Relaxed structures: Pca21 HfO2(110) on Fd-3m C(110)

1 cell of HfO2(110) on 4 of C(110), with [001] along [1-10]; the film is strained by −0.1% and −1.7% in the plane and +0.9% along its normal. The learned potential PET-MAD placed the film on the substrate, for up to three pairs of terminations. DFT then relaxed up to 6 Å on each side of the interface, with the rest of the substrate held and the rest of the film rigid, and the same atoms of each slab alone.

The interface (88 C, 8 H, 20 Hf and 40 O atoms), relaxed in r2SCAN+rVV10:
156
Lattice="5.0329 0 0 0 7.1176 0 0 0 46.08" pbc="T T F"
H 2.515 1.197 7.036
H 5.032 1.197 7.036
H 1.258 3.25 7.037
H 3.774 3.25 7.037
H 2.515 4.755 7.036
H 5.032 4.755 7.036
H 1.258 6.809 7.037
H 3.774 6.809 7.037
C 0 1.797 7.948
C 2.516 1.797 7.948
C 1.258 2.65 7.948
C 3.775 2.65 7.948
C 0 5.356 7.948
C 2.516 5.356 7.948
C 1.258 6.209 7.948
C 3.775 6.209 7.948
C 1.258 0.003 9.176
C 3.774 0.003 9.176
C 0 0.886 9.177
C 2.516 0.886 9.177
C 1.258 3.561 9.176
C 3.774 3.561 9.176
C 0 4.444 9.177
C 2.516 4.444 9.177
C 0 1.778 10.432
C 2.517 1.778 10.432
C 1.258 2.669 10.432
C 3.774 2.669 10.432
C 0 5.337 10.432
C 2.517 5.337 10.432
C 1.258 6.228 10.432
C 3.774 6.228 10.432
C 1.258 0 11.687
C 3.775 0 11.687
C 0 0.89 11.687
C 2.517 0.89 11.687
C 1.258 3.559 11.687
C 3.775 3.559 11.687
C 0 4.449 11.687
C 2.517 4.449 11.687
C 0 1.779 12.945
C 2.517 1.779 12.945
C 1.258 2.669 12.945
C 3.775 2.669 12.945
C 0 5.338 12.945
C 2.517 5.338 12.945
C 1.258 6.228 12.945
C 3.775 6.228 12.945
C 1.258 0 14.203
C 3.775 0 14.203
C 0 0.89 14.203
C 2.517 0.89 14.203
C 1.258 3.559 14.203
C 3.775 3.559 14.203
C 0 4.449 14.203
C 2.517 4.449 14.203
C 0 1.779 15.461
C 2.517 1.779 15.461
C 1.258 2.669 15.461
C 3.775 2.669 15.461
C 0 5.338 15.461
C 2.517 5.338 15.461
C 1.258 6.228 15.461
C 3.775 6.228 15.461
C 1.258 0 16.72
C 3.775 0 16.72
C 0 0.89 16.72
C 2.517 0.89 16.72
C 1.258 3.559 16.72
C 3.775 3.559 16.72
C 0 4.449 16.72
C 2.517 4.449 16.72
C 2.521 5.346 17.944
C 2.512 1.773 17.995
C 5.027 1.779 17.984
C 1.272 2.672 17.974
C 3.78 2.662 17.981
C 0.006 5.345 17.988
C 1.253 6.229 17.984
C 3.763 6.226 17.969
C 1.304 3.603 19.201
C 3.806 3.599 19.231
C 0.044 4.447 19.235
C 2.589 4.499 19.212
C 3.683 7.086 19.208
C 2.48 0.843 19.306
C 1.234 7.069 19.3
C 4.986 0.761 19.365
C 5.012 1.935 20.292
C 2.698 5.516 20.327
C 3.8 2.633 20.386
C 1.256 2.687 20.376
C 2.507 1.848 20.505
C 0.165 5.159 20.564
C 1.355 6.168 20.578
C 3.959 5.649 21.05
O 2.398 1.389 21.922
O 4.001 6.302 22.199
Hf 0.756 3.462 22.429
Hf 1.018 7.079 22.646
O 4.987 1.63 22.813
O 1.611 5.162 23.142
O 4.027 3.787 23.417
Hf 3.461 1.794 24.078
Hf 3.364 5.44 24.274
O 2.196 0.176 24.39
O 1.687 2.889 24.384
O 4.695 6.985 24.482
O 4.175 2.282 25.883
O 2.169 5.123 25.912
O 4.673 4.934 26.012
Hf 0.889 6.785 26.137
Hf 0.955 3.326 26.235
O 1.641 1.428 26.776
O 4.14 7.081 27.224
Hf 3.449 5.169 27.741
Hf 3.441 1.734 27.875
O 2.18 3.513 28.019
O 4.707 3.411 28.118
O 1.611 6.195 28.084
O 2.191 1.376 29.546
O 4.695 1.274 29.645
O 4.127 5.71 29.578
Hf 0.925 3.056 29.789
Hf 0.932 6.735 29.919
O 1.625 4.831 30.441
O 4.143 3.373 30.869
Hf 3.449 1.466 31.389
Hf 3.441 5.148 31.523
O 1.611 2.492 31.732
O 2.18 6.928 31.667
O 4.707 6.825 31.766
O 4.127 2.007 33.226
O 2.191 4.791 33.194
O 4.695 4.689 33.293
Hf 0.925 6.47 33.437
Hf 0.932 3.032 33.568
O 1.625 1.128 34.089
O 4.153 6.78 34.528
Hf 3.425 4.857 34.991
Hf 3.46 1.465 35.139
O 2.179 3.213 35.311
O 4.705 3.136 35.441
O 1.622 5.924 35.392
O 2.226 1.071 36.83
O 4.185 5.364 36.841
O 4.707 1.032 36.924
Hf 0.956 2.761 37.244
Hf 0.94 6.487 37.28
O 1.693 4.576 37.669
O 4.336 3.095 38.539
Hf 3.397 1.136 38.567
Hf 3.471 4.969 38.612
O 2.216 6.613 38.891
O 1.844 2.267 39.005
O 4.663 6.542 39.051

The slab of Fd-3m C(110) alone (88 C and 8 H atoms), relaxed in r2SCAN+rVV10:
96
Lattice="5.0329 0 0 0 7.1176 0 0 0 26.88" pbc="T T F"
H 2.515 1.197 6.795
H 5.032 1.197 6.795
H 1.258 3.25 6.795
H 3.774 3.25 6.795
H 2.515 4.755 6.795
H 5.032 4.755 6.795
H 1.258 6.809 6.795
H 3.774 6.809 6.795
C 0 1.797 7.707
C 2.516 1.797 7.707
C 1.258 2.65 7.707
C 3.775 2.65 7.707
C 0 5.356 7.707
C 2.516 5.356 7.707
C 1.258 6.209 7.707
C 3.775 6.209 7.707
C 1.258 0.003 8.935
C 3.774 0.003 8.935
C 0 0.886 8.935
C 2.516 0.886 8.935
C 1.258 3.561 8.935
C 3.774 3.561 8.935
C 0 4.444 8.935
C 2.516 4.444 8.935
C 0 1.778 10.191
C 2.517 1.778 10.191
C 1.258 2.669 10.191
C 3.774 2.669 10.191
C 0 5.337 10.191
C 2.517 5.337 10.191
C 1.258 6.228 10.191
C 3.774 6.228 10.191
C 1.258 0 11.445
C 3.775 0 11.445
C 0 0.89 11.445
C 2.517 0.89 11.445
C 1.258 3.559 11.445
C 3.775 3.559 11.445
C 0 4.449 11.445
C 2.517 4.449 11.445
C 0 1.779 12.704
C 2.517 1.779 12.704
C 1.258 2.669 12.704
C 3.775 2.669 12.704
C 0 5.338 12.704
C 2.517 5.338 12.704
C 1.258 6.228 12.704
C 3.775 6.228 12.704
C 1.258 0 13.962
C 3.775 0 13.962
C 0 0.89 13.962
C 2.517 0.89 13.962
C 1.258 3.559 13.962
C 3.775 3.559 13.962
C 0 4.449 13.962
C 2.517 4.449 13.962
C 0 1.779 15.22
C 2.517 1.779 15.22
C 1.258 2.669 15.22
C 3.775 2.669 15.22
C 0 5.338 15.22
C 2.517 5.338 15.22
C 1.258 6.228 15.22
C 3.775 6.228 15.22
C 1.258 0 16.478
C 3.775 0 16.478
C 0 0.89 16.478
C 2.517 0.89 16.478
C 1.258 3.559 16.478
C 3.775 3.559 16.478
C 0 4.449 16.478
C 2.517 4.449 16.478
C 2.514 1.782 17.733
C 5.031 1.78 17.734
C 1.256 2.667 17.733
C 3.774 2.665 17.733
C 0 5.338 17.735
C 2.516 5.338 17.736
C 1.257 6.222 17.73
C 3.775 6.222 17.731
C 1.258 0.029 19.025
C 3.773 0.03 19.026
C 2.515 0.852 19.024
C 5.032 0.851 19.025
C 1.257 3.594 19.026
C 3.773 3.591 19.027
C 2.516 4.41 19.03
C 5.031 4.408 19.024
C 0 1.886 20.078
C 2.516 1.881 20.081
C 1.26 2.562 20.081
C 3.773 2.561 20.082
C 2.513 5.442 20.085
C 5.03 5.434 20.083
C 1.253 6.117 20.082
C 3.774 6.116 20.082

The strained slab of Pca21 HfO2(110) alone (20 Hf and 40 O atoms), relaxed in r2SCAN+rVV10:
60
Lattice="5.0329 0 0 0 7.1176 0 0 0 30.24" pbc="T T F"
O 2.127 1.731 6.728
O 4.344 5.98 6.775
O 4.713 1.635 6.9
Hf 0.86 0 7.208
Hf 0.926 3.296 7.162
O 1.801 5.159 7.265
O 4.192 3.677 8.113
Hf 3.436 1.768 8.498
Hf 3.457 5.49 8.542
O 2.173 0.11 8.854
O 1.643 2.889 8.934
O 4.722 0.058 8.95
O 2.175 5.117 10.334
O 4.119 2.327 10.388
O 4.682 5.035 10.468
Hf 0.929 6.791 10.636
Hf 0.897 3.393 10.78
O 1.615 1.471 11.254
O 4.134 0.002 11.707
Hf 3.437 5.216 12.204
Hf 3.428 1.781 12.338
O 2.167 3.56 12.481
O 1.598 6.242 12.546
O 4.694 3.458 12.58
O 2.178 1.423 14.008
O 4.114 5.757 14.04
O 4.683 1.321 14.107
Hf 0.912 3.103 14.251
Hf 0.919 6.782 14.382
O 1.613 4.878 14.904
O 4.13 3.42 15.332
Hf 3.437 1.513 15.852
Hf 3.428 5.195 15.986
O 2.167 6.974 16.129
O 1.598 2.539 16.194
O 4.694 6.872 16.228
O 4.114 2.054 17.689
O 2.178 4.838 17.656
O 4.683 4.736 17.755
Hf 0.912 6.517 17.899
Hf 0.919 3.079 18.03
O 1.613 1.175 18.552
O 4.14 6.827 18.991
Hf 3.412 4.903 19.454
Hf 3.447 1.512 19.602
O 2.166 3.26 19.773
O 4.692 3.183 19.904
O 1.609 5.971 19.854
O 2.213 1.118 21.292
O 4.172 5.411 21.304
O 4.694 1.079 21.386
Hf 0.943 2.808 21.707
Hf 0.927 6.534 21.743
O 1.68 4.623 22.132
Hf 3.384 1.183 23.029
O 4.323 3.141 23.001
Hf 3.458 5.016 23.075
O 2.203 6.66 23.353
O 1.831 2.314 23.467
O 4.65 6.589 23.514

The interface (88 C, 8 H, 20 Hf and 40 O atoms), relaxed in r2SCAN+rVV10:
156
Lattice="5.0329 0 0 0 7.1176 0 0 0 46.08" pbc="T T F"
H 2.515 1.197 6.593
H 5.032 1.197 6.593
H 1.258 3.25 6.593
H 3.774 3.25 6.593
H 2.515 4.755 6.593
H 5.032 4.755 6.593
H 1.258 6.809 6.593
H 3.774 6.809 6.593
C 0 1.797 7.504
C 2.516 1.797 7.504
C 1.258 2.65 7.504
C 3.775 2.65 7.504
C 0 5.356 7.504
C 2.516 5.356 7.504
C 1.258 6.209 7.504
C 3.775 6.209 7.504
C 1.258 0.003 8.733
C 3.774 0.003 8.733
C 0 0.886 8.733
C 2.516 0.886 8.733
C 1.258 3.561 8.733
C 3.774 3.561 8.733
C 0 4.444 8.733
C 2.516 4.444 8.733
C 0 1.778 9.989
C 2.517 1.778 9.989
C 1.258 2.669 9.989
C 3.774 2.669 9.989
C 0 5.337 9.989
C 2.517 5.337 9.989
C 1.258 6.228 9.989
C 3.774 6.228 9.989
C 1.258 0 11.243
C 3.775 0 11.243
C 0 0.89 11.243
C 2.517 0.89 11.243
C 1.258 3.559 11.243
C 3.775 3.559 11.243
C 0 4.449 11.243
C 2.517 4.449 11.243
C 0 1.779 12.501
C 2.517 1.779 12.501
C 1.258 2.669 12.501
C 3.775 2.669 12.501
C 0 5.338 12.501
C 2.517 5.338 12.501
C 1.258 6.228 12.501
C 3.775 6.228 12.501
C 1.258 0 13.759
C 3.775 0 13.759
C 0 0.89 13.759
C 2.517 0.89 13.759
C 1.258 3.559 13.759
C 3.775 3.559 13.759
C 0 4.449 13.759
C 2.517 4.449 13.759
C 0 1.779 15.018
C 2.517 1.779 15.018
C 1.258 2.669 15.018
C 3.775 2.669 15.018
C 0 5.338 15.018
C 2.517 5.338 15.018
C 1.258 6.228 15.018
C 3.775 6.228 15.018
C 1.258 0 16.276
C 3.775 0 16.276
C 0 0.89 16.276
C 2.517 0.89 16.276
C 1.258 3.559 16.276
C 3.775 3.559 16.276
C 0 4.449 16.276
C 2.517 4.449 16.276
C 0.001 1.773 17.528
C 2.512 1.775 17.53
C 1.257 2.662 17.524
C 3.776 2.659 17.524
C 2.515 5.344 17.532
C 5.032 5.346 17.532
C 1.256 6.218 17.531
C 3.772 6.228 17.535
C 1.254 0.011 18.842
C 3.763 0.005 18.804
C 5.026 0.836 18.821
C 2.51 0.863 18.797
C 1.263 3.627 18.807
C 3.778 3.614 18.805
C 2.534 4.466 18.802
C 5.031 4.451 18.818
C 1.247 2.573 19.807
C 3.778 2.571 19.823
C 5.026 1.888 19.883
C 1.246 6.072 19.901
C 2.51 1.855 19.97
C 0.013 5.42 19.969
C 2.524 5.334 20.052
C 3.774 6.236 20.05
O 3.792 6.918 21.297
O 1.419 3.155 22.179
Hf 2.739 1.329 22.257
Hf 2.618 4.772 22.342
O 3.873 3.096 22.45
O 1.554 6.566 22.504
O 4.083 1.039 23.922
Hf 0.251 2.985 23.94
O 3.912 5.377 23.855
O 1.577 1.4 23.968
Hf 0.45 6.644 24.184
O 1.408 4.68 24.362
O 3.657 3.22 25.248
Hf 2.874 1.376 25.72
Hf 2.957 5.011 25.83
O 1.647 6.746 25.923
O 1.087 2.454 26.058
O 4.176 6.689 26.071
O 3.603 1.894 27.532
O 1.667 4.677 27.5
O 4.171 4.576 27.599
Hf 0.401 6.357 27.743
Hf 0.408 2.919 27.874
O 1.102 1.014 28.395
O 3.619 6.674 28.823
Hf 2.926 4.767 29.344
Hf 2.917 1.332 29.477
O 1.656 3.111 29.621
O 4.184 3.009 29.72
O 1.087 5.793 29.686
O 1.667 0.974 31.148
O 4.171 0.872 31.247
O 3.603 5.308 31.18
Hf 0.401 2.654 31.391
Hf 0.408 6.333 31.522
O 1.102 4.429 32.044
O 3.619 2.971 32.471
Hf 2.926 1.063 32.992
Hf 2.917 4.746 33.126
O 1.087 2.09 33.334
O 1.656 6.525 33.269
O 4.184 6.423 33.368
O 3.598 1.61 34.843
O 1.664 4.396 34.798
O 4.178 4.287 34.89
Hf 0.39 6.085 35.011
Hf 0.386 2.595 35.149
O 1.082 0.709 35.745
O 3.593 6.408 36.088
Hf 2.931 4.494 36.63
Hf 2.915 0.983 36.948
O 1.675 2.8 36.933
O 1.014 5.441 36.968
O 4.169 2.747 37.051
O 3.496 5.152 38.403
Hf 0.467 2.321 38.532
O 1.642 0.659 38.567
O 4.218 0.702 38.609
Hf 0.247 5.909 38.685
O 0.687 4.068 39.482

The strained slab of Pca21 HfO2(110) alone (20 Hf and 40 O atoms), relaxed in r2SCAN+rVV10:
60
Lattice="5.0329 0 0 0 7.1176 0 0 0 32" pbc="T T F"
O 3.165 7.022 6.968
O 1.665 3.275 7.849
Hf 2.742 5.181 7.755
Hf 2.942 1.652 7.912
O 4.12 3.318 7.879
O 0.944 5.915 8.052
O 1.617 1.225 9.39
O 4.154 1.172 9.504
Hf 0.365 2.997 9.495
O 3.486 5.659 9.479
Hf 0.376 6.6 9.807
O 1.021 4.686 10.373
O 3.542 3.263 10.683
Hf 2.867 1.373 11.286
Hf 2.866 5.005 11.426
O 1.033 2.354 11.596
O 4.14 6.698 11.647
O 1.623 6.806 11.553
O 3.563 1.88 13.101
O 1.627 4.663 13.069
O 4.132 4.562 13.168
Hf 0.362 6.343 13.312
Hf 0.368 2.905 13.442
O 1.062 1 13.964
O 3.58 6.66 14.392
Hf 2.886 4.753 14.912
Hf 2.877 1.318 15.046
O 1.617 3.097 15.19
O 4.144 2.995 15.289
O 1.047 5.779 15.255
O 1.627 0.96 16.717
O 3.563 5.294 16.749
O 4.132 0.858 16.816
Hf 0.362 2.64 16.96
Hf 0.368 6.319 17.09
O 1.062 4.415 17.612
O 3.58 2.957 18.04
Hf 2.886 1.05 18.561
Hf 2.877 4.732 18.694
O 1.617 6.511 18.838
O 1.047 2.076 18.903
O 4.144 6.409 18.937
O 3.558 1.596 20.412
O 1.625 4.382 20.367
O 4.138 4.273 20.458
Hf 0.35 6.071 20.58
Hf 0.346 2.581 20.718
O 1.042 0.695 21.314
O 3.553 6.394 21.657
Hf 2.891 4.48 22.199
Hf 2.876 0.969 22.517
O 1.635 2.786 22.502
O 0.974 5.427 22.536
O 4.13 2.733 22.619
O 3.456 5.138 23.972
O 1.602 0.645 24.136
Hf 0.427 2.307 24.101
O 4.179 0.688 24.178
Hf 0.208 5.895 24.254
O 0.648 4.054 25.051
